Relaxed structures from a DFT study of the aqueous half-reaction [VOF3(HF)(H2O)] + H⁺ + e⁻ ⇌ [VF4(H2O)2]

They can include metastable forms and fragments. Learned potentials proposed many of the starting structures.

A dissolved species (4 F, 4 H, 2 O and 1 V atoms, doublet), relaxed in B3LYP-D4 in a continuum of water:
11
pbc="F F F"
V -0.817 -0.177 -0.251
F -1.044 -0.004 1.494
F 0.028 -0.212 -1.805
F -2.201 0.841 -0.774
F -1.757 -1.694 -0.457
O 0.865 -1.363 0.366
O 0.335 1.619 0.008
H 1.649 -1.311 -0.207
H 1.122 1.703 -0.557
H 1.185 -1.206 1.271
H 0.636 1.804 0.914

A dissolved species (4 F, 4 H, 2 O and 1 V atoms, doublet), relaxed in B3LYP-D4 in a continuum of water:
11
pbc="F F F"
V 0.72 0.394 -0.291
F 1.752 0.187 -1.746
F 1.427 -0.91 0.673
F 1.738 1.739 0.33
F -0.536 1.393 -1.036
O -0.526 -1.2 -1.012
O -0.524 0.611 1.447
H -0.608 -0.179 2.008
H -0.565 -1.994 -0.452
H -1.431 0.922 1.284
H -1.449 -0.963 -1.205

A dissolved species with 12 outer waters (4 F, 28 H, 14 O and 1 V atoms, doublet), relaxed in B3LYP-D4 in a continuum of water:
47
pbc="F F F"
V 0.926 1.375 -1.899
F 1.779 2.191 -3.277
F 2.191 0.172 -1.596
F 1.646 2.6 -0.691
F -0.594 2.269 -2.096
O 0.13 -0.011 -3.177
O -0.056 0.446 -0.315
H 0.265 -0.492 -0.129
H 0.337 -0.959 -2.9
H -1.055 0.411 -0.391
H -0.879 0.003 -3.204
O -2.762 3.156 0.278
H -3.312 3.373 1.046
H -1.842 3.419 0.535
O -0.193 3.911 0.922
H 0.03 3.64 1.826
H 0.461 3.448 0.36
O -2.698 0.575 -0.458
H -3.189 0.03 0.175
H -2.804 1.52 -0.155
O 0.035 -1.799 2.95
H -0.749 -2.085 3.443
H -0.022 -0.814 2.886
O 0.869 -1.943 0.288
H 0.435 -2.106 1.154
H 1.807 -1.715 0.533
O -2.29 -3.014 -2.897
H -2.487 -3.541 -3.688
H -2.811 -3.425 -2.188
O 2.815 1.491 1.641
H 2.557 1.902 0.794
H 1.956 1.359 2.094
O 3.334 -1.223 1.179
H 3.218 -1.618 2.074
H 3.209 -0.254 1.318
O -2.5 -0.213 -3.113
H -2.687 0.088 -2.195
H -2.536 -1.193 -3.065
O 0.175 0.896 2.451
H -0.008 0.899 1.486
H -0.432 1.546 2.834
O 0.433 -2.513 -2.396
H -0.5 -2.796 -2.52
H 0.557 -2.438 -1.423
O 2.646 -2.414 3.606
H 1.686 -2.213 3.493
H 2.91 -1.94 4.409
